Relaxed surfaces of NaGa2As2 (R-3m)

Miller indices refer to the conventional cell with roughly a = 4.0 Å, c = 25.0 Å. A slab's termination, or an adsorbate's site, needn't be the most stable one. Unless it was free, the lattice is the bulk crystal's, which may come from another functional.

A (10-11) slab (10 As, 10 Ga and 5 Na atoms), relaxed in r2SCAN:
25
Lattice="3.9819 0 0 -1.991 8.4319 0 0 0 31.554" pbc="T T F"
As 0 5.831 8.037
Ga 1.991 4.455 8.392
Na 1.991 8.349 8.9
As 1.991 2.317 9.557
Ga 0 5.653 10.601
Ga 0 3.153 10.857
As 1.991 6.752 11.513
Na 1.991 0.49 12.387
As 0 2.62 13.229
Ga 1.991 6.184 13.914
Ga 1.991 3.659 14.224
As 0 7.18 14.934
Na 0 0.94 15.777
As 1.991 3.133 16.619
Ga 0 6.654 17.33
Ga 0 4.128 17.64
As 1.991 7.692 18.325
Na 1.991 1.391 19.167
As 0 3.56 20.041
Ga 1.991 7.16 20.697
Ga 1.991 4.659 20.953
As 0 7.995 21.997
Na 0 1.964 22.654
Ga 0 5.857 23.161
As 1.991 4.481 23.517

A (01-12) slab (20 As, 20 Ga and 10 Na atoms), relaxed in r2SCAN:
50
Lattice="7.9639 0 0 0 8.6638 0 0 0 31.4442" pbc="T T F"
Na 0.001 0.109 7.812
Ga 1.998 4.424 8.701
Ga 5.966 4.424 8.701
As 1.984 2.023 8.934
As 5.98 2.023 8.934
As 0 5.841 8.897
As 3.982 5.826 8.922
Ga 3.982 2.191 10.424
Ga 0 2.268 10.46
Na 2.06 7.689 10.745
Na 5.904 7.689 10.744
Ga 0 4.645 11.228
Ga 3.982 4.582 11.194
As 0 0.712 12.324
As 3.982 0.711 12.35
As 2.006 5.215 12.484
As 5.958 5.216 12.483
Ga 1.983 1.264 13.678
Ga 5.981 1.263 13.679
Na 3.982 6.85 14.137
Na 0 6.852 14.118
Ga 1.989 3.685 14.423
Ga 5.975 3.685 14.42
As 3.983 4.219 15.747
As 7.962 4.225 15.749
As 1.99 8.534 15.697
As 5.974 8.528 15.695
Ga 3.984 0.403 17.022
Ga 7.962 0.404 17.025
Na 1.991 5.903 17.307
Na 5.973 5.9 17.326
Ga 3.99 2.824 17.766
Ga 7.956 2.825 17.766
As 0.015 7.537 18.962
As 3.967 7.537 18.961
As 1.991 3.377 19.094
As 5.973 3.376 19.12
Ga 5.973 8.107 20.216
Ga 1.991 8.171 20.25
Na 0.069 5.063 20.7
Na 3.913 5.064 20.699
Ga 5.973 1.821 20.984
Ga 1.991 1.898 21.02
As 3.989 2.066 22.51
As 7.956 2.066 22.51
As 1.991 6.926 22.523
As 5.973 6.911 22.548
Ga 0.007 8.328 22.743
Ga 3.975 8.328 22.744
Na 5.972 3.979 23.632

A (01-15) slab (12 As, 12 Ga and 6 Na atoms), relaxed in r2SCAN:
30
Lattice="3.9819 0 0 1.991 10.1395 0 0 0 30.467" pbc="T T F"
As 1.991 5.697 7.421
Ga 1.991 8.032 7.963
Na 1.991 2.256 8.33
As 3.982 9.314 8.601
Ga 3.982 5.382 8.869
As 3.982 3.319 10.179
Ga 3.982 7.411 10.399
Na 3.982 0.317 10.991
Ga 1.991 3.416 11.649
As 1.991 7.544 11.792
As 1.991 1.407 13.065
Ga 1.991 5.443 13.105
Na 3.982 8.56 13.893
Ga 3.982 1.452 14.495
As 3.982 5.539 14.537
As 1.991 9.608 15.93
Ga 3.982 3.555 15.972
Na 1.991 6.587 16.574
As 1.991 3.6 17.402
Ga 3.982 9.704 17.362
As 3.982 7.602 18.675
Ga 1.991 1.591 18.819
Na 3.982 4.69 19.476
Ga 1.991 7.735 20.068
As 3.982 1.688 20.288
Ga 1.991 9.764 21.598
As 1.991 5.833 21.866
Na 1.991 2.752 22.137
Ga 3.982 7.114 22.504
As 3.982 9.45 23.046

A (01-18) slab (24 As, 24 Ga and 12 Na atoms), relaxed in r2SCAN:
60
Lattice="7.9639 0 0 0 12.4234 0 0 0 28.7605" pbc="T T F"
As 0 0.647 7.523
As 3.982 0.684 7.546
Na 3.982 10.213 7.499
Ga 0 2.773 8.613
Ga 3.982 2.802 8.652
Ga 1.963 12.377 8.85
Ga 6.001 12.377 8.85
As 1.982 3.873 9.554
As 5.982 3.873 9.554
As 1.986 10.036 9.598
As 5.978 10.036 9.598
Na 1.978 6.945 9.94
Na 5.986 6.945 9.94
Ga 1.983 1.562 10.807
Ga 5.98 1.562 10.807
Ga 0 9.799 11.041
Ga 3.982 9.821 11.04
As 0 7.517 12.019
As 3.982 7.537 12.017
Na 0 4.407 12.089
Na 3.982 4.419 12.085
As 0 1.357 12.199
As 3.982 1.356 12.182
Ga 0 11.416 12.968
Ga 3.982 11.436 12.995
Ga 1.994 7.245 13.436
Ga 5.97 7.245 13.436
Na 1.998 1.874 14.38
Na 5.966 1.874 14.38
As 1.987 4.975 14.358
As 5.977 4.975 14.358
As 1.987 11.196 14.403
As 5.977 11.196 14.403
Ga 1.994 8.925 15.325
Ga 5.97 8.925 15.325
Ga 3.982 4.735 15.766
Ga 0 4.755 15.793
As 0 2.39 16.562
As 3.982 2.391 16.579
As 3.982 8.634 16.744
As 0 8.653 16.741
Na 0 11.764 16.671
Na 3.982 11.751 16.675
Ga 3.982 6.349 17.72
Ga 0 6.371 17.72
Ga 1.983 2.185 17.953
Ga 5.98 2.185 17.953
Na 1.978 9.225 18.821
Na 5.986 9.225 18.821
As 1.986 6.134 19.163
As 5.978 6.134 19.163
As 1.982 12.298 19.207
As 5.982 12.298 19.207
Ga 1.963 3.794 19.91
Ga 6.001 3.794 19.91
Ga 3.982 0.945 20.108
Ga 0 0.974 20.148
As 0 3.1 21.237
As 3.982 3.063 21.214
Na 3.982 5.957 21.262
